Relaxed structures: I4/mmm BaO2(110) on R-3m Bi2Se3(0001)

5 cells of BaO2(110) on 6 of Bi2Se3(0001), with [1-11] along [1-210]; the film is strained by +2.8% and −4.7% in the plane and +0.4% along its normal. The learned potential PET-MAD placed the film on the substrate, for up to three pairs of terminations. DFT then relaxed up to 6 Å on each side of the interface, with the rest of the substrate held and the rest of the film rigid, and the same atoms of each slab alone.

The interface (35 Ba, 36 Bi, 70 O and 54 Se atoms), relaxed in r2SCAN+rVV10:
195
Lattice="4.1476 0 0 0 21.5513 0 0 0 60.48" pbc="T T F"
Se 0.008 0.007 7.376
Se 2.082 3.599 7.376
Se 0.008 7.19 7.376
Se 2.082 10.782 7.376
Se 0.008 14.374 7.376
Se 2.082 17.966 7.376
Bi 2.08 1.204 8.915
Bi 0.006 4.795 8.915
Bi 2.08 8.387 8.915
Bi 0.006 11.979 8.915
Bi 2.08 15.571 8.915
Bi 0.006 19.163 8.915
Se 0.005 2.398 10.851
Se 2.079 5.99 10.851
Se 0.005 9.582 10.851
Se 2.079 13.174 10.851
Se 0.005 16.766 10.851
Se 2.079 20.358 10.851
Bi 0 0 12.77
Bi 2.074 3.592 12.77
Bi 0 7.184 12.77
Bi 2.074 10.776 12.77
Bi 0 14.368 12.77
Bi 2.074 17.959 12.77
Se 2.074 1.197 14.329
Se 0 4.789 14.329
Se 2.074 8.381 14.329
Se 0 11.973 14.329
Se 2.074 15.565 14.329
Se 0 19.157 14.329
Se 0 2.395 17.076
Se 2.074 5.987 17.076
Se 0 9.578 17.076
Se 2.074 13.17 17.076
Se 0 16.762 17.076
Se 2.074 20.354 17.076
Bi 0 0 18.634
Bi 2.074 3.592 18.634
Bi 0 7.184 18.634
Bi 2.074 10.776 18.634
Bi 0 14.368 18.634
Bi 2.074 17.959 18.634
Se 2.074 1.197 20.57
Se 0 4.789 20.57
Se 2.074 8.381 20.57
Se 0 11.973 20.57
Se 2.074 15.565 20.57
Se 0 19.157 20.57
Bi 0 2.395 22.505
Bi 2.074 5.987 22.505
Bi 0 9.578 22.505
Bi 2.074 13.17 22.505
Bi 0 16.762 22.505
Bi 2.074 20.354 22.505
Se 0 0 24.064
Se 2.074 3.592 24.064
Se 0 7.184 24.064
Se 2.074 10.776 24.064
Se 0 14.368 24.064
Se 2.074 17.959 24.064
Se 2.074 1.197 26.811
Se 0 4.789 26.811
Se 2.074 8.381 26.811
Se 0 11.973 26.811
Se 2.074 15.565 26.811
Se 0 19.157 26.811
Bi 0 2.395 28.369
Bi 2.074 5.987 28.369
Bi 0 9.578 28.369
Bi 2.074 13.17 28.369
Bi 0 16.762 28.369
Bi 2.074 20.354 28.369
Se 2.077 3.618 30.329
Se 0.008 7.199 30.323
Se 2.061 10.786 30.32
Se 4.141 14.361 30.321
Se 2.072 17.942 30.31
Se 0.006 21.548 30.318
Bi 2.114 1.222 32.187
Bi 4.146 4.829 32.24
Bi 4.146 11.98 32.234
Bi 2.04 15.536 32.234
Bi 4.146 19.122 32.202
Bi 2.066 8.4 32.255
Se 2.073 20.359 33.698
Se 0.034 2.407 33.752
Se 2.074 6.017 33.831
Se 0.007 9.582 33.829
Se 2.054 13.161 33.828
Se 4.122 16.744 33.8
Ba 3.078 2.9 37.02
O 0.869 4.593 37.007
Ba 3.941 7.198 36.967
O 1.73 8.87 37.008
O 2.815 9.835 37.043
Ba 0.612 11.506 36.979
O 3.668 14.118 36.993
Ba 1.457 15.802 36.987
O 0.354 18.423 37.041
O 0.055 0.264 37.053
O 1.163 1.201 37.068
O 2.002 5.501 37.104
O 2.553 13.19 37.097
O 3.373 17.509 37.08
Ba 2.281 20.119 37.065
Ba 0.609 0.736 39.695
O 2.522 2.435 39.686
O 3.673 3.342 39.677
Ba 1.431 5.049 39.69
O 3.353 6.745 39.666
O 0.354 7.656 39.651
Ba 2.273 9.349 39.673
O 0.046 11.044 39.658
O 1.192 11.961 39.668
Ba 3.113 13.657 39.686
O 0.876 15.358 39.659
O 2.028 16.264 39.674
Ba 3.944 17.958 39.694
O 1.699 19.671 39.703
O 2.85 20.579 39.702
O 0.017 0.3 42.38
O 1.212 1.161 42.376
Ba 3.105 2.885 42.379
O 0.846 4.611 42.38
O 2.042 5.471 42.376
Ba 3.935 7.195 42.379
O 1.676 8.921 42.38
O 2.871 9.781 42.376
Ba 0.617 11.505 42.379
O 2.505 13.231 42.38
O 3.701 14.091 42.376
Ba 1.446 15.816 42.379
O 3.335 17.542 42.38
O 0.383 18.402 42.376
Ba 2.276 20.126 42.379
Ba 0.617 0.73 45.07
O 2.505 2.456 45.072
O 3.701 3.316 45.068
Ba 1.446 5.04 45.07
O 3.335 6.766 45.072
O 0.383 7.626 45.068
Ba 2.276 9.35 45.07
O 0.017 11.076 45.072
O 1.212 11.936 45.068
Ba 3.105 13.661 45.07
O 0.846 15.386 45.072
O 2.042 16.246 45.068
Ba 3.935 17.971 45.07
O 1.676 19.697 45.072
O 2.871 20.557 45.068
O 0.017 0.3 47.764
O 1.212 1.161 47.76
Ba 3.105 2.885 47.762
O 0.846 4.611 47.764
O 2.042 5.471 47.76
Ba 3.935 7.195 47.762
O 1.676 8.921 47.764
O 2.871 9.781 47.76
Ba 0.617 11.505 47.762
O 2.505 13.231 47.764
O 3.701 14.091 47.76
Ba 1.446 15.816 47.762
O 3.335 17.542 47.764
O 0.383 18.402 47.76
Ba 2.276 20.126 47.762
Ba 0.613 0.732 50.454
O 2.527 2.428 50.472
O 3.671 3.355 50.474
Ba 1.442 5.042 50.454
O 3.357 6.738 50.472
O 0.353 7.665 50.474
Ba 2.272 9.352 50.454
O 0.038 11.048 50.472
O 1.183 11.976 50.474
Ba 3.101 13.663 50.454
O 0.868 15.359 50.472
O 2.013 16.286 50.474
Ba 3.931 17.973 50.454
O 1.698 19.669 50.472
O 2.842 20.596 50.474
O 0.053 0.258 53.094
O 1.166 1.216 53.089
Ba 3.102 2.889 53.097
O 0.883 4.568 53.094
O 1.996 5.527 53.089
Ba 3.931 7.199 53.097
O 1.712 8.878 53.094
O 2.825 9.837 53.089
Ba 0.613 11.509 53.097
O 2.542 13.188 53.094
O 3.655 14.147 53.089
Ba 1.442 15.819 53.097
O 3.371 17.499 53.094
O 0.337 18.457 53.089
Ba 2.272 20.13 53.097

The strained slab of I4/mmm BaO2(110) alone (35 Ba and 70 O atoms), relaxed in r2SCAN+rVV10:
105
Lattice="4.1476 0 0 0 21.5513 0 0 0 30.24" pbc="T T F"
O 0.057 0.253 7.085
O 1.177 1.207 7.088
Ba 3.107 2.884 7.103
O 0.886 4.564 7.085
O 2.007 5.517 7.088
Ba 3.937 7.194 7.103
O 1.716 8.873 7.085
O 2.835 9.829 7.088
Ba 0.617 11.506 7.104
O 2.544 13.185 7.086
O 3.666 14.137 7.088
Ba 1.448 15.815 7.104
O 3.374 17.494 7.085
O 0.348 18.448 7.088
Ba 2.278 20.125 7.103
Ba 0.618 0.728 9.732
O 2.532 2.428 9.732
O 3.68 3.341 9.732
Ba 1.448 5.038 9.732
O 3.361 6.739 9.732
O 0.362 7.652 9.731
Ba 2.277 9.348 9.732
O 0.043 11.049 9.733
O 1.191 11.962 9.731
Ba 3.106 13.659 9.733
O 0.872 15.36 9.733
O 2.021 16.272 9.732
Ba 3.936 17.969 9.733
O 1.703 19.67 9.732
O 2.85 20.582 9.732
O 0.022 0.298 12.432
O 1.218 1.158 12.428
Ba 3.111 2.882 12.431
O 0.852 4.608 12.432
O 2.047 5.468 12.428
Ba 3.94 7.192 12.431
O 1.681 8.918 12.432
O 2.877 9.778 12.428
Ba 0.622 11.502 12.431
O 2.511 13.228 12.432
O 3.706 14.088 12.428
Ba 1.452 15.813 12.431
O 3.34 17.539 12.432
O 0.388 18.399 12.428
Ba 2.281 20.123 12.431
Ba 0.622 0.727 15.122
O 2.511 2.453 15.124
O 3.706 3.313 15.12
Ba 1.452 5.037 15.122
O 3.34 6.763 15.124
O 0.388 7.623 15.12
Ba 2.281 9.347 15.122
O 0.022 11.073 15.124
O 1.218 11.933 15.12
Ba 3.111 13.658 15.122
O 0.852 15.384 15.124
O 2.047 16.244 15.12
Ba 3.94 17.968 15.122
O 1.681 19.694 15.124
O 2.877 20.554 15.12
O 0.022 0.298 17.815
O 1.218 1.158 17.811
Ba 3.111 2.882 17.814
O 0.852 4.608 17.815
O 2.047 5.468 17.811
Ba 3.94 7.192 17.814
O 1.681 8.918 17.815
O 2.877 9.778 17.811
Ba 0.622 11.502 17.814
O 2.511 13.228 17.815
O 3.706 14.088 17.811
Ba 1.452 15.813 17.814
O 3.34 17.539 17.815
O 0.388 18.399 17.811
Ba 2.281 20.123 17.814
Ba 0.618 0.729 20.506
O 2.533 2.425 20.523
O 3.677 3.352 20.525
Ba 1.448 5.039 20.506
O 3.362 6.735 20.523
O 0.359 7.662 20.525
Ba 2.277 9.35 20.506
O 0.044 11.046 20.523
O 1.189 11.973 20.525
Ba 3.107 13.66 20.506
O 0.874 15.356 20.523
O 2.018 16.283 20.525
Ba 3.936 17.97 20.506
O 1.703 19.666 20.523
O 2.848 20.593 20.525
O 0.059 0.255 23.146
O 1.171 1.213 23.141
Ba 3.107 2.886 23.148
O 0.888 4.565 23.146
O 2.001 5.524 23.141
Ba 3.937 7.196 23.148
O 1.718 8.875 23.146
O 2.83 9.834 23.141
Ba 0.619 11.506 23.148
O 2.547 13.186 23.146
O 3.66 14.144 23.141
Ba 1.448 15.816 23.148
O 3.377 17.496 23.146
O 0.342 18.454 23.141
Ba 2.277 20.127 23.148
